Relaxed surfaces of VMg4O5 (R-3m)

Miller indices refer to the conventional cell with roughly a = 3.0 Å, c = 36.7 Å. A slab's termination, or an adsorbate's site, needn't be the most stable one. Unless it was free, the lattice is the bulk crystal's, which may come from another functional.

A (1 0 -1 10) slab (80 Mg, 100 O and 20 V atoms), relaxed in r2SCAN:
200
Lattice="5.9314 0 0 -2.9657 29.9973 0 0 0 23.0848" pbc="T T F"
O 1.476 1.377 7.318
O 4.442 1.377 7.318
O 1.458 4.324 7.345
O 4.424 4.324 7.345
V -0.058 5.922 7.341
V 2.908 5.922 7.341
O 1.461 7.501 7.263
O 4.426 7.501 7.263
Mg 0.004 8.961 7.33
Mg 2.97 8.961 7.33
O 1.494 10.445 7.296
O 4.46 10.445 7.296
Mg 0.008 11.929 7.344
Mg 2.974 11.929 7.344
O 1.489 13.41 7.309
O 4.455 13.41 7.309
O -1.476 16.376 7.318
O 1.49 16.376 7.318
O -1.458 19.323 7.345
O 1.508 19.323 7.345
V 0.058 20.92 7.341
V 3.024 20.92 7.341
O -1.46 22.5 7.263
O 1.505 22.5 7.263
Mg -0.004 23.96 7.33
Mg 2.962 23.96 7.33
O -1.494 25.444 7.296
O 1.472 25.444 7.296
Mg -0.008 26.928 7.344
Mg 2.958 26.928 7.344
O -1.489 28.409 7.309
O 1.477 28.409 7.309
Mg -0.012 2.868 7.364
Mg 2.954 2.868 7.364
Mg 0.006 14.896 7.355
Mg 2.972 14.896 7.355
Mg 0.012 17.866 7.364
Mg 2.978 17.866 7.364
Mg -0.006 29.894 7.355
Mg 2.96 29.894 7.355
Mg 1.479 1.374 9.438
Mg 4.445 1.374 9.438
Mg 1.489 4.342 9.428
Mg 4.455 4.342 9.428
O 0.043 5.82 9.441
O 3.008 5.82 9.441
V 1.559 7.397 9.419
V 4.525 7.397 9.419
O 0.04 8.97 9.399
O 3.006 8.97 9.399
Mg 1.494 10.435 9.417
Mg 4.46 10.435 9.417
O 0.005 11.917 9.435
O 2.971 11.917 9.435
Mg 1.488 13.403 9.432
Mg 4.454 13.403 9.432
O 0.005 14.885 9.444
O 2.971 14.885 9.444
Mg -1.479 16.373 9.438
Mg 1.487 16.373 9.438
Mg -1.489 19.34 9.428
Mg 1.477 19.34 9.428
O -0.042 20.818 9.441
O 2.923 20.818 9.441
V -1.559 22.396 9.419
V 1.407 22.396 9.419
O -0.04 23.968 9.399
O 2.926 23.968 9.399
Mg -1.494 25.434 9.417
Mg 1.472 25.434 9.417
O -0.005 26.916 9.434
O 2.961 26.916 9.434
Mg -1.488 28.402 9.432
Mg 1.478 28.402 9.432
O -0.005 29.884 9.444
O 2.961 29.884 9.444
O -0.003 2.857 9.451
O 2.963 2.857 9.451
O 0.003 17.856 9.451
O 2.968 17.856 9.451
O 1.483 1.371 11.542
O 4.449 1.371 11.542
Mg 0.003 2.857 11.542
Mg 2.969 2.857 11.542
O 1.49 4.35 11.539
O 4.456 4.35 11.539
Mg 0.004 5.83 11.548
Mg 2.969 5.83 11.548
V -0.06 8.871 11.542
V 2.906 8.871 11.542
O 1.46 10.447 11.512
O 4.426 10.447 11.512
Mg 0.004 11.911 11.537
Mg 2.969 11.911 11.537
O 1.49 13.391 11.545
O 4.456 13.391 11.545
Mg 0.003 14.884 11.543
Mg 2.969 14.884 11.543
O -1.483 16.37 11.542
O 1.483 16.37 11.542
Mg -0.003 17.856 11.541
Mg 2.963 17.856 11.541
O -1.49 19.349 11.539
O 1.476 19.349 11.539
Mg -0.004 20.829 11.548
Mg 2.962 20.829 11.548
V 0.06 23.869 11.542
V 3.026 23.869 11.542
O -1.46 25.445 11.512
O 1.506 25.445 11.512
Mg -0.004 26.909 11.537
Mg 2.962 26.909 11.537
O -1.49 28.389 11.545
O 1.476 28.389 11.545
Mg -0.003 29.882 11.543
Mg 2.963 29.882 11.543
O 1.46 7.295 11.573
O 4.426 7.295 11.573
O -1.46 22.293 11.573
O 1.506 22.293 11.573
Mg 1.487 1.368 13.647
Mg 4.453 1.368 13.647
O 0.005 2.856 13.64
O 2.971 2.856 13.64
O 0.043 11.922 13.643
O 3.008 11.922 13.643
O -0.003 14.884 13.634
O 2.963 14.884 13.634
Mg -1.487 16.367 13.647
Mg 1.479 16.367 13.647
O -0.005 17.855 13.64
O 2.961 17.855 13.64
O -0.042 26.92 13.643
O 2.923 26.92 13.643
O 0.003 29.882 13.634
O 2.968 29.882 13.634
Mg 1.488 4.338 13.653
Mg 4.454 4.338 13.653
O 0.005 5.824 13.65
O 2.971 5.824 13.65
Mg 1.494 7.306 13.668
Mg 4.46 7.306 13.668
O 0.04 8.772 13.686
O 3.006 8.772 13.686
V 1.559 10.344 13.666
V 4.525 10.344 13.666
Mg 1.489 13.4 13.657
Mg 4.455 13.4 13.657
Mg -1.488 19.337 13.653
Mg 1.478 19.337 13.653
O -0.005 20.822 13.65
O 2.961 20.822 13.65
Mg -1.494 22.305 13.668
Mg 1.472 22.305 13.668
O -0.04 23.77 13.685
O 2.926 23.77 13.685
V -1.559 25.343 13.666
V 1.407 25.343 13.666
Mg -1.489 28.398 13.657
Mg 1.477 28.398 13.657
Mg 0.006 2.846 15.729
Mg 2.971 2.846 15.729
Mg 0.008 5.812 15.74
Mg 2.974 5.812 15.74
V -0.058 11.82 15.744
V 2.908 11.82 15.744
O 1.458 13.417 15.74
O 4.424 13.417 15.74
Mg -0.012 14.874 15.72
Mg 2.954 14.874 15.72
Mg -0.006 17.844 15.729
Mg 2.96 17.844 15.729
Mg -0.008 20.811 15.74
Mg 2.958 20.811 15.74
V 0.058 26.818 15.744
V 3.024 26.818 15.744
O -1.458 28.416 15.739
O 1.508 28.416 15.739
Mg -2.954 29.872 15.72
Mg 0.012 29.872 15.72
O 1.49 1.366 15.767
O 4.455 1.366 15.767
O 1.489 4.331 15.775
O 4.455 4.331 15.775
O 1.494 7.296 15.789
O 4.46 7.296 15.789
Mg 0.004 8.78 15.755
Mg 2.97 8.78 15.755
O 1.461 10.24 15.821
O 4.426 10.24 15.821
O -1.49 16.364 15.767
O 1.476 16.364 15.767
O -1.489 19.33 15.775
O 1.477 19.33 15.775
O -1.494 22.295 15.789
O 1.472 22.295 15.789
Mg -0.004 23.779 15.755
Mg 2.962 23.779 15.755
O -1.46 25.238 15.821
O 1.505 25.238 15.821

A (10-17) slab (48 Mg, 60 O and 12 V atoms), relaxed in r2SCAN with the first 44 atoms held:
120
Lattice="5.9314 0 0 -1.4828 13.684 0 0 0 28.1913" pbc="T T F"
Mg -0.003 6.077 11.658
Mg 2.963 6.077 11.658
O 1.451 7.519 11.906
O 4.417 7.519 11.906
V -0.069 9.082 12.108
V 2.897 9.082 12.108
O 1.451 10.645 12.311
O 4.417 10.645 12.311
Mg -0.003 12.087 12.559
Mg 2.963 12.087 12.559
O 1.485 13.556 12.794
O 4.451 13.556 12.794
Mg 1.484 1.34 13.03
Mg 4.449 1.34 13.03
O 0 2.808 13.265
O 2.966 2.808 13.265
Mg 1.482 4.276 13.501
Mg 4.448 4.276 13.501
O -0.002 5.743 13.736
O 2.964 5.743 13.736
Mg 1.486 7.212 13.972
Mg 4.452 7.212 13.972
O 0.032 8.655 14.22
O 2.997 8.655 14.22
V 1.552 10.217 14.422
V 4.517 10.217 14.422
O 0.032 11.78 14.624
O 2.997 11.78 14.624
Mg 1.486 13.222 14.872
Mg 4.452 13.222 14.872
O 1.481 1.007 15.107
O 4.447 1.007 15.107
Mg -0.001 2.475 15.343
Mg 2.965 2.475 15.343
O 1.483 3.943 15.578
O 4.449 3.943 15.578
Mg 0.001 5.411 15.814
Mg 2.966 5.411 15.814
O 1.485 6.879 16.049
O 4.451 6.879 16.049
Mg -0.003 8.347 16.285
Mg 2.963 8.347 16.285
O 1.451 9.79 16.533
O 4.417 9.79 16.533
O 1.421 5.778 7.326
O 4.387 5.778 7.326
V -0.098 6.894 7.603
V 2.868 6.894 7.603
O 1.462 8.446 7.729
O 4.428 8.446 7.729
Mg 0.007 9.897 7.99
Mg 2.973 9.897 7.99
O 1.492 11.316 8.165
O 4.458 11.316 8.165
Mg 0.003 12.784 8.439
Mg 2.968 12.784 8.439
O -0.001 0.531 8.632
O 2.965 0.531 8.632
Mg 1.477 1.991 8.9
Mg 4.443 1.991 8.9
O -0.012 3.423 9.117
O 2.954 3.423 9.117
Mg 1.465 4.848 9.183
Mg 4.43 4.848 9.183
O 0.046 6.449 9.576
O 3.012 6.449 9.576
V 1.569 7.976 9.818
V 4.535 7.976 9.818
O 0.041 9.529 10.018
O 3.007 9.529 10.018
Mg 1.49 10.984 10.262
Mg 4.456 10.984 10.262
O 0 12.424 10.496
O 2.966 12.424 10.496
Mg -0.001 0.224 10.727
Mg 2.965 0.224 10.727
O 1.48 1.665 10.969
O 4.446 1.665 10.969
Mg -0.003 3.16 11.174
Mg 2.962 3.16 11.174
O 1.482 4.628 11.406
O 4.448 4.628 11.406
V -0.065 11.359 16.748
V 2.901 11.359 16.748
O 1.451 12.9 16.998
O 4.416 12.9 16.998
Mg 1.476 0.678 17.21
Mg 4.441 0.678 17.21
O 0 2.156 17.407
O 2.965 2.156 17.407
Mg 1.483 3.607 17.649
Mg 4.449 3.607 17.649
O 0 5.085 17.879
O 2.966 5.085 17.879
Mg 1.482 6.536 18.114
Mg 4.448 6.536 18.114
O -0.004 8.016 18.349
O 2.962 8.016 18.349
Mg 1.48 9.485 18.575
Mg 4.446 9.485 18.575
O 0.013 10.944 18.849
O 2.979 10.944 18.849
V 1.507 12.552 19.18
V 4.473 12.552 19.18
O 1.491 0.419 19.255
O 4.456 0.419 19.255
Mg 0.003 1.836 19.482
Mg 2.968 1.836 19.482
O 1.484 3.294 19.745
O 4.449 3.294 19.745
Mg 0 4.735 19.937
Mg 2.966 4.735 19.937
O 1.482 6.199 20.209
O 4.448 6.199 20.209
Mg -0.001 7.628 20.391
Mg 2.965 7.628 20.391
O 1.485 9.099 20.665
O 4.451 9.099 20.665
Mg 0.004 10.476 20.868
Mg 2.969 10.476 20.868
